Relaxed structures from a DFT study of interstitial As at the Σ5 (310)[001] symmetric tilt grain boundary in diamond-cubic Si

They can include metastable forms and reference structures, such as a clean host or a free molecule. Learned potentials proposed many of the starting structures, and made any amorphous part.

A periodic cell (AsSi144, net moment 1 μB), relaxed in r2SCAN:
145
Lattice="5.4442 8.6081 0 -5.4442 8.6081 0 0 0 31.271" pbc="T T T"
Si -0.732 3.432 0.34
Si -0.736 12.032 0.348
Si -1.742 5.47 0.944
Si -2.538 10.481 0.87
Si 2.909 10.492 0.855
Si -1.741 14.076 0.947
Si -0.316 7.244 1.652
Si -0.312 15.853 1.651
Si 1.07 3.032 1.841
Si 1.071 11.636 1.844
Si -1.612 9.038 2.514
Si 3.832 9.049 2.49
Si 2.346 4.778 2.7
Si 2.349 13.384 2.697
Si -0.25 2.086 3.517
Si 1.029 6.529 3.462
Si -0.252 10.695 3.524
Si 1.038 15.138 3.46
Si 2.439 8.243 4.233
Si -1.644 3.851 4.312
Si -2.994 8.222 4.273
Si -1.644 12.464 4.315
Si -0.309 5.608 5.165
Si -4.324 9.904 5.228
Si 1.109 9.9 5.237
Si -0.302 14.222 5.157
Si -1.656 7.332 6.03
Si 3.791 7.364 5.959
Si -2.985 11.645 6.059
Si 2.459 11.637 6.055
Si -0.262 0.42 6.902
Si 1.08 4.766 6.874
Si -0.27 9.029 6.928
Si 1.087 13.372 6.868
Si 2.429 6.521 7.669
Si 3.84 10.768 7.747
Si -3.008 6.466 7.77
Si -1.613 10.781 7.76
Si -0.267 3.901 8.606
Si -4.359 8.184 8.64
Si -0.257 12.522 8.594
Si 1.087 8.18 8.655
Si -1.634 14.29 9.353
Si -1.643 5.596 9.506
Si -2.978 9.91 9.462
Si 2.496 9.898 9.462
Si 1.12 3.034 10.296
Si 1.154 11.638 10.268
Si -0.292 7.315 10.377
Si -0.283 15.945 10.356
Si 2.448 4.825 11.03
Si -1.629 9.082 11.202
Si 3.828 9.085 11.238
Si -2.965 4.697 11.265
Si -0.189 10.796 11.967
Si 1.121 15.058 12.037
Si -0.199 2.232 12.065
Si 1.045 6.394 12.088
Si -1.375 12.719 12.522
Si 2.359 8.149 12.858
Si -3.027 8.168 12.86
Si -1.603 3.862 13.05
Si 1.06 9.894 13.727
Si -4.388 9.829 13.784
Si -0.282 5.616 13.931
Si -0.218 14.362 13.852
As -2.468 12.892 14.509
Si -1.725 7.375 14.633
Si 3.679 7.422 14.634
Si 2.901 11.038 14.711
Si -2.64 10.683 15.12
Si -0.669 9.365 15.292
Si 4.658 9.457 15.261
Si 0.71 5.067 16.032
Si 0.693 13.762 15.975
Si -2.944 6.693 16.526
Si 2.485 6.681 16.536
Si 1.704 11.726 16.604
Si 1.56 2.953 16.859
Si 0.12 1.223 17.433
Si 0.322 9.923 17.356
Si -1.115 5.528 17.517
Si -1.118 14.122 17.479
Si -3.892 8.103 18.203
Si 1.607 8.13 18.212
Si -2.391 12.392 18.422
Si 3.035 12.407 18.385
Si -1.059 10.638 19.149
Si -1.155 2.028 19.212
Si 0.217 6.481 19.194
Si 0.193 15.05 19.197
Si -2.485 8.947 19.944
Si 1.611 4.729 20.025
Si 2.925 8.934 20.018
Si 1.596 13.313 20.013
Si 0.265 2.96 20.848
Si -1.142 7.278 20.913
Si 4.306 7.272 20.926
Si 0.27 11.553 20.862
Si -2.485 5.539 21.741
Si -3.814 9.851 21.699
Si 2.956 5.546 21.766
Si 1.605 9.839 21.751
Si -1.102 3.816 22.564
Si 0.223 8.147 22.619
Si -1.106 12.421 22.566
Si 0.253 16.764 22.597
Si -3.845 6.416 23.444
Si -2.461 10.718 23.444
Si 1.589 6.419 23.459
Si 2.99 10.721 23.455
Si 0.247 4.671 24.291
Si -1.112 9.017 24.339
Si 4.351 9.018 24.326
Si 0.253 13.281 24.285
Si 2.968 7.296 25.147
Si 1.636 2.983 25.183
Si -2.484 7.289 25.151
Si 1.64 11.595 25.188
Si 0.284 1.264 26.038
Si -1.131 5.556 25.969
Si 0.281 9.876 26.038
Si -1.129 14.164 25.963
Si -3.823 8.12 26.891
Si 1.626 8.126 26.886
Si -2.465 12.494 26.927
Si 2.977 12.495 26.936
Si -1.051 2.196 27.736
Si 0.231 6.362 27.677
Si -1.053 10.805 27.736
Si 0.226 14.966 27.679
Si -2.371 9.058 28.501
Si 3.073 9.059 28.501
Si 1.598 4.713 28.686
Si 1.593 13.319 28.691
Si -1.09 7.313 29.352
Si 4.351 7.313 29.353
Si 0.294 2.925 29.542
Si 0.287 11.532 29.546
Si -2.932 6.166 30.328
Si 2.513 6.165 30.331
Si -3.721 9.762 30.254
Si 1.719 9.763 30.251
Si -4.731 7.721 30.846
Si 0.714 7.72 30.85

A periodic cell (AsSi144, net moment 1 μB), relaxed in r2SCAN:
145
Lattice="5.4442 8.6081 0 -5.4442 8.6081 0 0 0 31.271" pbc="T T T"
Si -0.588 4.238 0.613
Si -0.588 12.844 0.614
Si -2.391 11.291 1.137
Si 3.053 11.291 1.133
Si -1.599 6.278 1.211
Si 3.847 6.277 1.209
Si -0.171 8.051 1.917
Si -0.169 16.655 1.921
Si 1.208 3.824 2.115
Si 1.207 12.43 2.116
Si -1.487 9.831 2.779
Si 3.959 9.83 2.773
Si -2.963 5.573 2.96
Si 2.484 5.575 2.96
Si -4.29 7.309 3.737
Si 1.157 7.313 3.729
Si -0.124 2.871 3.787
Si -0.124 11.481 3.791
Si -2.879 9.003 4.537
Si 2.568 9.006 4.529
Si -1.529 4.628 4.579
Si -1.527 13.241 4.583
Si -0.187 6.377 5.422
Si -0.187 14.989 5.439
Si 1.22 2.061 5.506
Si 1.225 10.666 5.505
Si -1.547 8.087 6.28
Si 3.893 8.1 6.28
Si -2.878 12.408 6.321
Si 2.568 12.407 6.324
Si 1.177 5.519 7.141
Si -0.169 1.18 7.184
Si -0.164 9.773 7.177
Si 1.184 14.123 7.155
Si -1.523 2.92 8.03
Si -2.897 7.219 8.023
Si 2.533 7.225 8.009
Si -1.512 11.515 8.01
Si -0.171 4.66 8.873
Si -4.256 8.919 8.897
Si 1.172 8.916 8.912
Si -0.167 13.239 8.876
Si 3.882 6.329 9.728
Si 2.549 10.643 9.727
Si -2.885 10.659 9.71
Si -1.56 6.345 9.776
Si 1.218 3.783 10.551
Si -0.202 8.065 10.633
Si 1.196 12.368 10.591
Si -0.186 16.623 10.579
Si -1.544 9.831 11.448
Si 3.921 9.752 11.411
Si -2.894 5.433 11.53
Si 2.537 5.493 11.494
Si -0.138 2.875 12.214
Si -4.313 7.141 12.321
Si -0.199 11.587 12.311
Si 1.117 7.155 12.356
Si -3.003 8.916 13.047
Si 2.486 8.915 13.078
Si -1.505 4.475 13.224
Si -1.537 13.309 13.266
Si 1.162 2.026 13.961
Si 1.181 10.685 13.998
Si -0.222 6.218 14.098
Si -0.189 15.059 14.163
Si -1.724 7.924 14.679
Si 3.828 8.23 14.864
Si -2.605 11.989 14.913
Si 3.054 11.781 15
Si -0.591 1.645 15.504
As 0.166 8.991 15.481
Si -0.578 11.162 15.723
Si 0.824 6.044 16.264
Si 0.864 14.632 16.258
Si -2.783 7.581 16.745
Si 2.664 7.583 16.784
Si 1.8 4.02 16.892
Si 2.021 12.696 16.901
Si 0.436 2.199 17.576
Si 0.573 11.069 17.75
Si -0.909 6.536 17.778
Si -0.918 15.063 17.763
Si -3.655 9.055 18.406
Si 1.78 9.101 18.424
Si -2.209 13.32 18.609
Si -2.101 4.766 18.658
Si -0.854 2.96 19.404
Si 0.432 7.452 19.448
Si 0.432 15.998 19.435
Si -0.877 11.637 19.489
Si 1.809 5.659 20.234
Si -2.267 9.873 20.186
Si 3.172 9.879 20.203
Si 1.829 14.246 20.253
Si 0.493 3.885 21.093
Si -0.935 8.208 21.171
Si 4.522 8.204 21.155
Si 0.489 12.518 21.16
Si -3.601 10.768 21.947
Si -2.274 6.462 21.995
Si 3.169 6.465 21.981
Si 1.835 10.764 21.963
Si -0.898 4.723 22.804
Si -4.989 9.073 22.845
Si -0.904 13.357 22.846
Si 0.447 9.073 22.857
Si -3.648 7.326 23.695
Si 1.793 7.321 23.686
Si -2.251 11.626 23.696
Si 3.192 11.627 23.697
Si 0.45 5.572 24.533
Si -0.902 9.919 24.584
Si 4.543 9.915 24.576
Si 0.45 14.197 24.562
Si 1.827 3.872 25.432
Si -2.283 8.187 25.398
Si 3.159 8.185 25.391
Si 1.829 12.486 25.436
Si -0.944 6.438 26.214
Si -0.948 15.055 26.233
Si 0.472 2.151 26.293
Si 0.474 10.763 26.297
Si -3.637 8.998 27.141
Si 1.808 8.998 27.136
Si -2.28 4.764 27.188
Si -2.284 13.37 27.187
Si 0.409 7.231 27.932
Si 0.407 15.845 27.945
Si -0.877 3.061 27.994
Si -0.878 11.671 27.995
Si -2.195 9.919 28.763
Si 3.249 9.918 28.761
Si 1.762 5.569 28.944
Si 1.763 14.178 28.946
Si -0.924 8.163 29.613
Si 4.52 8.168 29.623
Si 0.458 3.775 29.809
Si 0.457 12.384 29.809
Si -3.565 10.6 30.513
Si 1.877 10.6 30.51
Si -2.764 7.01 30.592
Si 2.679 7.01 30.592
Si -4.57 8.557 31.124
Si 0.872 8.556 31.118

A periodic cell (AsSi144, net moment 1 μB), relaxed in r2SCAN:
145
Lattice="5.4442 8.6081 0 -5.4442 8.6081 0 0 0 31.271" pbc="T T T"
Si -0.747 12.168 0.445
Si -0.744 3.556 0.452
Si -2.55 10.617 0.975
Si 2.893 10.616 0.973
Si -1.747 5.598 1.059
Si -1.754 14.207 1.054
Si -0.327 7.378 1.759
Si -0.332 15.985 1.754
Si 1.05 11.769 1.941
Si 1.048 3.151 1.955
Si -1.641 9.165 2.612
Si 3.798 9.161 2.611
Si 2.317 4.907 2.798
Si 2.321 13.515 2.801
Si -0.294 2.208 3.624
Si 0.997 6.651 3.573
Si -0.286 10.83 3.61
Si 0.995 15.258 3.564
Si -1.69 3.971 4.423
Si -3.045 8.35 4.362
Si 2.405 8.349 4.371
Si -1.693 12.581 4.417
Si -0.358 5.732 5.264
Si -4.393 10.009 5.336
Si 1.064 10.031 5.316
Si -0.355 14.339 5.257
Si 3.735 7.448 6.122
Si -1.721 7.451 6.111
Si -3.063 11.757 6.145
Si 2.404 11.758 6.166
Si -0.329 0.531 7.026
Si 1.012 4.878 6.976
Si -0.342 9.163 6.969
Si 1.011 13.484 6.97
Si -3.085 6.588 7.848
Si 2.368 6.584 7.849
Si -1.711 10.877 7.838
Si 3.77 10.883 7.869
Si -0.338 4.028 8.707
Si 1.015 8.317 8.67
Si -0.379 12.621 8.662
Si -4.435 8.285 8.762
Si -1.739 5.72 9.58
Si -3.058 10.022 9.57
Si 2.391 10.009 9.56
Si -1.732 14.318 9.594
Si -0.386 7.494 10.346
Si 0.988 11.726 10.32
Si 1.042 3.154 10.393
Si -0.381 16.037 10.47
Si -1.705 9.199 11.315
Si 3.72 9.172 11.33
Si 2.276 13.412 11.258
Si 2.391 4.819 11.365
Si 0.938 6.58 12.027
Si -0.324 2.345 12.102
Si -0.278 10.942 12.108
Si 0.956 15.126 12.182
Si -3.171 8.288 12.943
Si -1.82 3.963 12.975
Si 2.291 8.228 12.981
Si -1.639 12.582 13.141
Si -0.712 5.915 13.586
Si 1.052 10.011 13.803
Si -4.411 10.061 13.807
Si -0.347 14.383 14.025
As 1.131 4.806 14.34
Si -1.824 7.631 14.726
Si 3.667 7.548 14.759
Si -2.529 11.137 14.833
Si 2.894 11.174 14.777
Si -0.709 9.607 15.344
Si 4.703 9.621 15.321
Si 0.739 13.906 16.099
Si 0.933 5.284 16.551
Si -2.913 6.851 16.632
Si 1.761 11.873 16.7
Si 2.66 6.899 16.796
Si 1.861 3.152 16.876
Si 0.313 1.44 17.437
Si 0.352 10.084 17.426
Si -1.075 5.737 17.661
Si -0.978 14.287 17.684
Si -3.802 8.279 18.309
Si 1.659 8.339 18.364
Si -2.323 3.947 18.474
Si -2.222 12.522 18.575
Si -0.991 2.211 19.255
Si 0.289 6.661 19.339
Si -0.92 10.774 19.303
Si 0.327 15.23 19.358
Si 1.702 4.881 20.115
Si -2.395 9.109 20.062
Si 3.049 9.142 20.108
Si 1.711 13.466 20.135
Si 0.355 3.127 20.954
Si 4.383 7.445 21.039
Si 0.387 11.714 21.002
Si -1.068 7.443 21.057
Si -3.737 10.011 21.809
Si -2.397 5.693 21.874
Si 3.035 5.708 21.864
Si 1.728 10.009 21.872
Si -1.018 3.967 22.68
Si -5.122 8.321 22.716
Si 0.319 8.32 22.732
Si -1.03 12.581 22.675
Si -3.784 6.571 23.557
Si 1.662 6.572 23.564
Si -2.39 10.879 23.554
Si 3.075 10.882 23.59
Si 0.318 4.828 24.405
Si -1.04 9.176 24.444
Si 0.311 13.439 24.401
Si 4.421 9.169 24.451
Si 1.697 3.134 25.295
Si -2.423 7.448 25.256
Si 3.026 7.449 25.259
Si 1.695 11.751 25.304
Si -1.082 5.706 26.073
Si -1.082 14.312 26.076
Si 0.341 1.419 26.16
Si 0.333 10.032 26.153
Si -3.772 8.268 27
Si 1.668 8.272 26.994
Si -2.423 12.645 27.044
Si -2.423 4.043 27.05
Si -1.017 2.342 27.845
Si 0.265 6.512 27.787
Si -1.018 10.949 27.845
Si 0.266 15.118 27.789
Si -2.338 9.206 28.617
Si 3.102 9.208 28.613
Si 1.62 4.855 28.796
Si 1.622 13.464 28.802
Si -1.07 7.452 29.462
Si 4.373 7.454 29.459
Si 0.307 3.071 29.656
Si 0.307 11.679 29.654
Si -2.917 6.311 30.44
Si 2.527 6.31 30.434
Si -3.715 9.901 30.357
Si 1.727 9.9 30.356
Si -4.722 7.86 30.96
Si 0.724 7.858 30.961

A periodic cell (AsSi144, net moment 1 μB), relaxed in r2SCAN:
145
Lattice="5.4442 8.6081 0 -5.4442 8.6081 0 0 0 31.271" pbc="T T T"
Si -0.726 3.424 0.383
Si -0.73 12.027 0.386
Si -2.534 10.476 0.904
Si 2.915 10.484 0.9
Si -1.736 5.462 0.979
Si -1.735 14.07 0.987
Si -0.313 7.236 1.683
Si -0.307 15.844 1.689
Si 1.069 3.012 1.885
Si 1.068 11.619 1.884
Si -1.629 9.014 2.538
Si 3.825 9.027 2.53
Si 2.342 4.762 2.733
Si 2.345 13.37 2.726
Si 1.017 6.507 3.491
Si -0.275 10.666 3.546
Si 1.026 15.112 3.499
Si -0.258 2.062 3.558
Si -1.661 3.824 4.342
Si -3.008 8.197 4.306
Si 2.426 8.211 4.27
Si -1.664 12.429 4.349
Si -0.325 5.583 5.188
Si -0.321 14.182 5.186
Si -4.347 9.864 5.272
Si 1.069 9.856 5.253
Si 3.764 7.307 5.998
Si -1.679 7.297 6.062
Si -3.009 11.607 6.095
Si 2.408 11.593 6.054
Si 1.044 4.728 6.897
Si 5.152 8.966 6.935
Si 1.059 13.328 6.898
Si -0.293 8.987 6.96
Si 2.409 6.464 7.723
Si 3.763 10.688 7.726
Si -3.037 6.424 7.798
Si -1.643 10.73 7.797
Si -0.379 3.827 8.546
Si -0.284 12.475 8.625
Si -4.396 8.121 8.686
Si 1.061 8.129 8.687
Si -1.657 14.224 9.421
Si -1.687 5.526 9.525
Si -3.014 9.851 9.494
Si 2.461 9.857 9.489
Si 0.993 2.971 10.201
Si 1.125 11.604 10.3
Si -0.299 7.211 10.389
Si -0.327 15.897 10.422
Si 2.307 4.707 10.977
Si -1.655 8.945 11.209
Si 3.806 9.068 11.269
Si 2.429 13.287 11.315
Si -0.19 10.648 11.953
Si -0.234 2.242 12.053
Si 1.068 6.357 12.13
Si 1.013 14.98 12.146
Si -1.996 11.982 12.443
Si -3.085 8.142 12.924
Si 2.409 8.111 12.918
Si -1.602 3.897 13.069
Si 1.108 9.878 13.753
Si -4.294 9.981 13.758
Si -0.273 5.653 13.971
Si -0.126 14.473 14.173
As -2.106 13.212 14.364
Si -1.709 7.433 14.684
Si 3.794 7.597 14.742
Si 2.913 11.104 14.734
Si -2.466 10.941 15.006
Si -0.632 9.437 15.308
Si 4.757 9.643 15.289
Si 0.785 5.183 16.059
Si 0.846 13.886 16.189
Si 2.572 6.79 16.594
Si -2.809 6.795 16.66
Si 1.77 11.783 16.661
Si 1.703 3.105 16.804
Si 0.267 1.37 17.438
Si 0.362 9.989 17.39
Si -0.997 5.594 17.589
Si -1.046 14.233 17.588
Si -3.81 8.22 18.271
Si 1.662 8.208 18.266
Si -2.317 3.862 18.426
Si -2.312 12.476 18.461
Si -1.041 2.107 19.241
Si -0.993 10.717 19.195
Si 0.302 6.548 19.271
Si 0.278 15.162 19.274
Si -2.414 9.035 20.014
Si 3.015 9.017 20.044
Si 1.675 13.39 20.047
Si 1.688 4.79 20.078
Si 0.339 3.029 20.907
Si 0.343 11.631 20.899
Si -1.079 7.348 20.967
Si 4.368 7.349 20.99
Si -2.421 5.605 21.788
Si 3.029 5.608 21.816
Si -3.75 9.919 21.765
Si 1.679 9.91 21.779
Si -1.045 3.876 22.612
Si -1.04 12.478 22.612
Si -5.133 8.223 22.659
Si 0.294 8.215 22.659
Si -3.793 6.47 23.489
Si 1.645 6.474 23.5
Si -2.398 10.779 23.5
Si 3.046 10.779 23.499
Si 0.301 4.726 24.337
Si 0.307 13.332 24.334
Si -1.053 9.067 24.381
Si 4.398 9.072 24.378
Si 1.684 3.032 25.231
Si -2.432 7.337 25.191
Si 3.015 7.343 25.192
Si 1.686 11.639 25.232
Si -1.09 5.596 26.011
Si -1.089 14.205 26.005
Si 0.329 1.311 26.087
Si 0.329 9.918 26.085
Si -3.783 8.156 26.928
Si 1.664 8.159 26.93
Si -2.427 3.924 26.979
Si -2.426 12.534 26.976
Si 0.266 6.394 27.721
Si 0.263 15.002 27.72
Si -1.019 2.227 27.78
Si -1.021 10.835 27.777
Si -2.339 9.086 28.542
Si 3.107 9.086 28.546
Si 1.624 4.737 28.73
Si 1.62 13.345 28.729
Si -1.066 7.335 29.393
Si 4.377 7.333 29.395
Si 0.317 2.947 29.586
Si 0.313 11.554 29.587
Si -3.708 9.774 30.287
Si 1.736 9.777 30.288
Si -2.908 6.185 30.366
Si 2.536 6.184 30.372
Si -4.711 7.732 30.892
Si 0.733 7.734 30.892

A periodic cell (AsSi144, net moment 1 μB), relaxed in r2SCAN:
145
Lattice="5.4442 8.6081 0 -5.4442 8.6081 0 0 0 31.271" pbc="T T T"
Si -0.449 3.261 0.408
Si -0.448 11.87 0.412
Si -2.253 10.324 0.936
Si 3.186 10.321 0.931
Si -1.454 5.303 1.018
Si -1.456 13.912 1.014
Si -0.03 7.081 1.723
Si -0.037 15.694 1.713
Si 1.344 2.861 1.911
Si 1.346 11.466 1.917
Si -1.341 8.873 2.574
Si 4.085 8.866 2.569
Si -2.83 4.614 2.762
Si 2.617 4.614 2.761
Si 1.294 6.355 3.543
Si 1.292 14.97 3.523
Si -0.01 1.919 3.57
Si 0.014 10.527 3.596
Si -2.748 8.064 4.32
Si 2.7 8.056 4.341
Si -1.397 3.682 4.385
Si -1.391 12.289 4.383
Si -0.063 5.438 5.238
Si -0.053 14.054 5.222
Si -4.113 9.721 5.275
Si 1.361 9.726 5.318
Si -1.418 7.172 6.07
Si 4.032 7.157 6.093
Si -2.787 11.461 6.087
Si 2.704 11.472 6.134
Si 1.317 13.204 6.936
Si -0.028 0.247 6.979
Si 1.311 4.582 6.953
Si -0.04 8.856 6.994
Si -2.767 6.314 7.809
Si 2.657 6.301 7.825
Si -1.446 10.584 7.777
Si 4.071 10.596 7.836
Si -0.146 12.349 8.568
Si -0.011 3.709 8.698
Si -4.123 8.02 8.712
Si 1.317 8.002 8.728
Si -1.371 5.452 9.517
Si -2.734 9.73 9.547
Si 2.67 9.769 9.53
Si -1.43 14.068 9.563
Si 1.194 11.45 10.207
Si 1.388 2.867 10.403
Si -0.142 15.87 10.39
Si -0.025 7.132 10.466
Si 2.39 13.278 10.931
Si 2.746 4.536 11.35
Si -1.364 8.889 11.283
Si 4.01 8.996 11.305
Si 0.05 10.642 12.081
Si 1.181 14.941 12.071
Si 0.113 2 12.153
Si 1.354 6.237 12.173
Si -2.742 7.884 12.902
Si 2.67 7.989 12.962
Si -1.311 12.288 13.103
As 2.426 12.652 13.141
Si -0.855 3.532 13.628
Si -4.006 9.599 13.807
Si 1.468 9.797 13.791
Si -0.012 14.076 13.972
Si 0.188 5.553 14.116
Si 3.996 7.19 14.718
Si -1.37 7.254 14.687
Si -2.207 10.835 14.762
Si 3.426 10.666 15.032
Si -0.365 9.33 15.276
Si -0.279 0.485 15.39
Si 1.076 13.605 16.044
Si 1.151 5.034 16.181
Si -2.554 6.548 16.587
Si 2.916 6.568 16.688
Si -3.347 11.546 16.68
Si 2.081 11.549 16.728
Si 0.702 1.142 17.433
Si 0.634 9.782 17.393
Si -0.726 5.401 17.597
Si -0.684 13.998 17.602
Si -3.44 7.972 18.282
Si 1.95 8.017 18.288
Si -1.991 12.254 18.438
Si -2.001 3.655 18.467
Si -0.679 1.895 19.209
Si -0.686 10.505 19.218
Si 0.593 6.348 19.282
Si 0.621 14.942 19.287
Si -2.079 8.808 20.041
Si 3.346 8.826 20.035
Si 1.996 4.578 20.055
Si 2.005 13.184 20.093
Si 0.656 2.823 20.909
Si 0.656 11.428 20.918
Si -0.752 7.139 21.009
Si -0.76 15.75 20.983
Si -2.103 5.405 21.831
Si 3.335 5.403 21.803
Si -3.439 9.709 21.772
Si 2.01 9.715 21.785
Si -0.724 3.671 22.628
Si -0.733 12.281 22.622
Si -4.83 8.021 22.668
Si 0.627 8.022 22.68
Si -3.488 6.278 23.516
Si 1.966 6.271 23.509
Si -2.091 10.581 23.51
Si 3.358 10.585 23.519
Si 0.614 4.532 24.354
Si -0.739 8.877 24.395
Si 4.706 8.875 24.394
Si 0.607 13.141 24.351
Si 3.323 7.149 25.21
Si -2.125 7.153 25.213
Si -3.452 11.446 25.248
Si 1.99 11.451 25.249
Si -0.785 5.408 26.026
Si -0.784 14.014 26.029
Si 0.631 1.123 26.106
Si 0.63 9.734 26.107
Si 1.964 7.974 26.946
Si -2.128 3.744 26.999
Si -3.478 7.975 26.952
Si -2.128 12.349 26.998
Si 0.56 6.216 27.742
Si 0.562 14.822 27.743
Si -0.722 2.045 27.798
Si -0.721 10.653 27.801
Si -2.044 8.911 28.573
Si 3.397 8.91 28.568
Si 1.916 4.559 28.752
Si 1.919 13.167 28.756
Si -0.775 7.156 29.419
Si -0.776 15.765 29.414
Si 0.602 2.774 29.611
Si 0.602 11.383 29.614
Si -3.418 9.606 30.316
Si 2.022 9.603 30.312
Si -2.622 6.014 30.397
Si 2.824 6.013 30.392
Si -4.427 7.565 30.917
Si 1.019 7.56 30.922

A periodic cell (AsSi144, net moment 1 μB), relaxed in r2SCAN:
145
Lattice="5.4442 8.6081 0 -5.4442 8.6081 0 0 0 31.271" pbc="T T T"
Si -0.747 3.451 0.373
Si -0.746 12.062 0.378
Si -2.554 10.512 0.902
Si 2.89 10.515 0.904
Si -1.752 5.494 0.979
Si -1.754 14.104 0.987
Si -0.334 7.277 1.683
Si -0.331 15.885 1.686
Si 1.046 3.051 1.88
Si 1.045 11.661 1.884
Si -1.65 9.062 2.546
Si 3.801 9.067 2.545
Si 2.313 4.807 2.732
Si 2.317 13.418 2.727
Si 0.991 6.554 3.499
Si 0.994 15.162 3.501
Si -0.289 2.117 3.559
Si -0.301 10.724 3.554
Si -3.046 8.252 4.31
Si 2.395 8.257 4.296
Si -1.693 3.879 4.351
Si -1.699 12.486 4.359
Si -0.36 5.642 5.199
Si -0.363 14.25 5.193
Si -4.386 9.924 5.28
Si 1.044 9.92 5.266
Si 3.723 7.364 6.046
Si -1.72 7.356 6.068
Si -3.051 11.669 6.107
Si 2.377 11.667 6.075
Si 1.005 4.792 6.918
Si 1.009 13.4 6.905
Si -0.338 9.055 6.957
Si 5.101 9.056 6.954
Si -3.092 6.497 7.804
Si 2.365 6.509 7.784
Si -1.684 10.797 7.809
Si 3.728 10.793 7.771
Si -0.401 3.938 8.607
Si -0.338 12.553 8.633
Si -4.446 8.203 8.69
Si 1.004 8.202 8.687
Si -3.067 9.934 9.508
Si 2.386 9.934 9.496
Si -1.723 14.255 9.514
Si -1.754 5.636 9.558
Si 0.97 3.05 10.26
Si 1.046 11.682 10.315
Si -0.394 7.366 10.394
Si -0.367 15.963 10.421
Si 2.265 4.754 11.154
Si 3.734 9.126 11.249
Si -1.721 9.113 11.265
Si 2.372 13.338 11.335
Si -0.302 2.265 12.043
Si -0.347 10.931 12.014
Si 0.963 6.475 12.088
Si 0.962 15.039 12.154
Si 2.215 8.293 12.849
Si -3.115 8.154 12.93
Si -1.848 12.543 12.872
Si -1.631 3.946 13.085
Si -4.387 9.928 13.708
Si 1.027 10.091 13.716
Si -0.729 14.43 13.706
Si -0.308 5.726 13.935
Si 3.526 7.608 14.616
Si -1.641 7.559 14.653
Si -2.565 11.121 14.666
Si 2.971 11.066 14.731
Si 4.751 9.508 15.219
Si -0.716 9.642 15.221
As -0.397 13.122 15.603
Si 1.807 13.564 15.907
Si 0.746 5.212 16.005
Si 2.453 6.831 16.538
Si 1.743 3.169 16.606
Si -2.619 6.891 16.651
Si 2.097 11.501 16.848
Si 0.34 1.375 17.316
Si 0.307 10.02 17.355
Si -1.215 14.243 17.513
Si -0.92 5.605 17.615
Si -3.782 8.224 18.213
Si 1.601 8.231 18.238
Si -2.407 12.474 18.423
Si -2.126 3.822 18.529
Si 0.321 15.097 19.102
Si -0.871 2.05 19.247
Si -1.022 10.758 19.161
Si 0.346 6.541 19.306
Si -2.403 9.038 19.985
Si 3.061 9.008 19.964
Si 1.711 13.359 19.993
Si 1.679 4.755 20.101
Si 4.406 7.294 20.864
Si 0.356 11.623 20.859
Si 0.397 2.981 20.961
Si -1.077 7.351 20.953
Si 1.712 9.897 21.717
Si -2.42 5.598 21.758
Si 3.071 5.588 21.782
Si -3.696 9.883 21.786
Si -1.045 3.862 22.594
Si -5.126 8.184 22.59
Si 0.321 8.214 22.628
Si -1.006 12.463 22.594
Si -3.784 6.456 23.468
Si 1.671 6.466 23.462
Si -2.354 10.764 23.505
Si 3.045 10.767 23.471
Si 0.315 4.724 24.307
Si 4.407 9.051 24.322
Si 0.322 13.322 24.324
Si -1.012 9.057 24.375
Si 1.696 3.029 25.209
Si -2.418 7.337 25.167
Si 3.022 7.339 25.17
Si 1.697 11.628 25.218
Si 0.332 1.304 26.045
Si -1.076 5.595 25.988
Si -1.083 14.203 25.989
Si 0.344 9.915 26.088
Si -3.776 8.161 26.904
Si 1.678 8.158 26.921
Si -2.417 3.927 26.961
Si -2.427 12.539 26.964
Si 0.266 6.402 27.708
Si 0.264 15.011 27.704
Si -1.012 2.225 27.753
Si -1.02 10.842 27.768
Si -2.346 9.099 28.532
Si 3.108 9.097 28.54
Si 1.62 4.746 28.721
Si 1.623 13.354 28.714
Si -1.072 7.346 29.378
Si 4.375 7.341 29.384
Si 0.306 2.958 29.574
Si 0.306 11.574 29.58
Si -3.717 9.791 30.281
Si 1.73 9.795 30.282
Si -2.917 6.201 30.357
Si 2.525 6.202 30.362
Si -4.722 7.749 30.886
Si 0.719 7.754 30.884
